Relaxed structures: Pm-3m ScAl3(100) on Pm-3m RuAl(110)

3 cells of ScAl3(100) on 4 of RuAl(110), with [011] along [001]; the film is strained by +3.3% and −2.6% in the plane and −0.1% along its normal. The learned potential PET-MAD placed the film on the substrate, for up to three pairs of terminations. DFT then relaxed up to 6 Å on each side of the interface, with the rest of the substrate held and the rest of the film rigid, and the same atoms of each slab alone.

The strained slab of Pm-3m ScAl3(100) alone (27 Al and 9 Sc atoms), relaxed in r2SCAN+rVV10:
36
Lattice="-5.9573 0 0 -2.9786 -8.4249 0 0 0 24" pbc="T T F"
Al -7.453 -7.733 6.879
Al -4.477 -7.733 6.883
Al -7.456 -4.925 6.883
Al -4.475 -4.924 6.879
Al -4.477 -2.117 6.883
Al -1.496 -2.116 6.879
Al -5.966 -6.331 8.91
Al -2.987 -3.523 8.91
Al -5.966 -0.715 8.91
Sc -2.988 -6.331 8.981
Sc -5.966 -3.523 8.981
Sc -2.988 -0.714 8.981
Al -7.453 -7.735 10.999
Al -4.477 -7.734 10.999
Al -7.456 -4.926 10.999
Al -4.475 -4.927 10.999
Al -4.477 -2.118 10.999
Al -1.496 -2.119 10.999
Al -5.963 -6.332 13.035
Sc -2.986 -6.332 13.034
Sc -5.965 -3.523 13.034
Al -2.984 -3.524 13.035
Al -5.963 -0.715 13.035
Sc -2.986 -0.715 13.034
Al -7.453 -7.73 15.098
Al -4.478 -7.731 15.098
Al -7.456 -4.922 15.098
Al -4.474 -4.921 15.098
Al -4.478 -2.114 15.098
Al -1.496 -2.113 15.098
Al -5.968 -6.325 17.121
Sc -2.991 -6.327 17.104
Sc -5.97 -3.519 17.104
Al -2.989 -3.517 17.121
Al -5.968 -0.709 17.121
Sc -2.991 -0.71 17.104

The interface (51 Al, 24 Ru and 9 Sc atoms), relaxed in r2SCAN+rVV10:
84
Lattice="-5.9573 0 0 -2.9786 -8.4249 0 0 0 38.4" pbc="T T F"
Ru -5.954 -6.322 7.696
Ru -2.975 -6.322 7.696
Al -7.444 -4.215 7.729
Al -4.465 -4.215 7.729
Ru -5.954 -2.109 7.696
Ru -2.975 -2.109 7.696
Al -4.465 -0.003 7.729
Al -1.486 -0.003 7.729
Al -7.445 -6.323 9.768
Al -4.466 -6.323 9.768
Ru -5.955 -4.217 9.801
Ru -2.977 -4.217 9.801
Al -4.466 -2.11 9.768
Al -1.487 -2.11 9.768
Ru -5.955 -0.004 9.801
Ru -2.977 -0.004 9.801
Ru -5.956 -6.32 11.871
Ru -2.977 -6.32 11.871
Al -7.445 -4.214 11.886
Al -4.467 -4.214 11.886
Ru -5.956 -2.108 11.871
Ru -2.977 -2.108 11.871
Al -4.467 -0.002 11.886
Al -1.488 -0.002 11.886
Al -4.465 -6.317 13.948
Al -1.491 -2.112 13.949
Al -7.449 -6.322 13.96
Ru -5.957 -4.215 14.011
Ru -2.979 -4.214 14.009
Al -4.465 -2.107 13.96
Ru -2.972 0 13.976
Ru -0.006 -0.004 13.975
Ru -5.943 -6.309 16.045
Ru -2.996 -6.308 16.046
Ru -5.973 -2.122 16.045
Ru -2.963 -2.12 16.047
Al -4.47 -0.002 16.052
Al -1.489 -0.002 16.112
Al -4.469 -4.217 16.176
Al -1.493 -4.213 16.176
Al -7.449 -6.309 17.951
Al -4.468 -2.121 17.953
Al -4.47 -6.362 18.058
Al -1.486 -2.068 18.058
Ru -5.895 -0.001 18.267
Ru -3.046 -0.003 18.265
Ru -5.967 -4.214 18.517
Ru -2.988 -4.216 18.5
Al -4.485 -0.004 20.418
Sc -1.508 -0.004 20.417
Al -4.487 -5.488 20.525
Al -1.561 -2.943 20.523
Sc -7.463 -5.64 20.559
Sc -4.547 -2.792 20.561
Al -5.988 -7.029 22.54
Al -3.023 -7.023 22.543
Al -6.01 -1.405 22.546
Al -3.019 -1.409 22.539
Al -6.004 -4.217 22.602
Al -3.025 -4.216 22.594
Sc -7.49 -5.626 24.631
Al -4.512 -5.624 24.624
Sc -4.515 -2.808 24.631
Al -1.536 -2.809 24.624
Al -4.512 -0.004 24.619
Sc -1.534 -0.004 24.603
Al -6.001 -7.026 26.669
Al -3.025 -7.024 26.669
Al -6.004 -4.216 26.669
Al -3.022 -4.217 26.669
Al -6.001 -1.409 26.669
Al -3.025 -1.408 26.669
Sc -7.494 -5.621 28.688
Sc -4.516 -2.813 28.688
Sc -1.537 -0.005 28.688
Al -4.514 -5.621 28.756
Al -1.535 -2.813 28.756
Al -4.514 -0.004 28.756
Al -6.002 -7.023 30.787
Al -3.027 -7.024 30.784
Al -6.005 -4.215 30.784
Al -3.023 -4.214 30.787
Al -6.002 -1.406 30.787
Al -3.027 -1.407 30.784

The strained slab of Pm-3m ScAl3(100) alone (27 Al and 9 Sc atoms), relaxed in r2SCAN+rVV10:
36
Lattice="-5.9573 0 0 -2.9786 -8.4249 0 0 0 24" pbc="T T F"
Sc -7.497 -5.625 6.843
Sc -4.519 -2.816 6.843
Sc -1.54 -0.008 6.843
Al -4.519 -5.624 6.933
Al -1.541 -2.816 6.933
Al -4.519 -0.008 6.933
Al -6.008 -7.029 8.881
Al -3.029 -7.028 8.878
Al -6.008 -4.22 8.878
Al -3.029 -4.22 8.881
Al -6.008 -1.412 8.881
Al -3.029 -1.412 8.878
Sc -7.497 -5.625 10.944
Sc -4.519 -2.817 10.944
Sc -1.54 -0.008 10.944
Al -4.518 -5.625 10.961
Al -1.54 -2.816 10.961
Al -4.518 -0.008 10.961
Al -6.006 -7.029 13
Al -3.03 -7.028 13.001
Al -6.009 -4.22 13.001
Al -3.027 -4.221 13
Al -6.006 -1.413 13
Al -3.03 -1.412 13.001
Sc -7.5 -5.625 15.019
Sc -4.521 -2.817 15.019
Sc -1.542 -0.009 15.019
Al -4.519 -5.625 15.088
Al -1.541 -2.817 15.088
Al -4.519 -0.008 15.088
Al -6.007 -7.027 17.119
Al -3.032 -7.028 17.115
Al -6.011 -4.219 17.115
Al -3.028 -4.218 17.119
Al -6.007 -1.41 17.119
Al -3.032 -1.411 17.115
